Relaxed crystal structures

Dy2FeSbO7 (Imma), relaxed in r2SCAN+U:
{"group": "Imma", "cell": {"a": 7.178, "b": 7.305, "c": 10.202}, "sites": [["Dy", "4a", 0, 0, 0], ["Dy", "4c", 0.25, 0.25, 0.25], ["Fe", "4d", 0.25, 0.25, 0.75], ["Sb", "4b", 0, 0, 0.5], ["O", "4e", 0, 0.25, 0.1264], ["O", "4e", 0, 0.25, 0.4213], ["O", "4e", 0, 0.25, 0.8379], ["O", "16j", 0.2042, 0.035, 0.6256]]}

Dy2FeAsO7 (Imma), relaxed in r2SCAN+U:
{"group": "Imma", "cell": {"a": 7.011, "b": 7.142, "c": 9.991}, "sites": [["Dy", "4a", 0, 0, 0], ["Dy", "4c", 0.25, 0.25, 0.25], ["Fe", "4d", 0.25, 0.25, 0.75], ["As", "4b", 0, 0, 0.5], ["O", "4e", 0, 0.25, 0.1264], ["O", "4e", 0, 0.25, 0.4353], ["O", "4e", 0, 0.25, 0.8419], ["O", "16j", 0.1906, 0.0331, 0.6224]]}

Dy2MnSbO7 (Imma), relaxed in r2SCAN+U:
{"group": "Imma", "cell": {"a": 7.05, "b": 7.399, "c": 10.235}, "sites": [["Dy", "4a", 0, 0, 0], ["Dy", "4c", 0.25, 0.25, 0.25], ["Mn", "4d", 0.25, 0.25, 0.75], ["Sb", "4b", 0, 0, 0.5], ["O", "4e", 0, 0.25, 0.1225], ["O", "4e", 0, 0.25, 0.4231], ["O", "4e", 0, 0.25, 0.8301], ["O", "16j", 0.2073, 0.032, 0.6255]]}

Tb2CrSbO7 (Imma), relaxed in r2SCAN+U:
{"group": "Imma", "cell": {"a": 7.204, "b": 7.269, "c": 10.179}, "sites": [["Tb", "4a", 0, 0, 0], ["Tb", "4c", 0.25, 0.25, 0.25], ["Cr", "4d", 0.25, 0.25, 0.75], ["Sb", "4b", 0, 0, 0.5], ["O", "4e", 0, 0.25, 0.1273], ["O", "4e", 0, 0.25, 0.4198], ["O", "4e", 0, 0.25, 0.8379], ["O", "16j", 0.2035, 0.039, 0.6259]]}
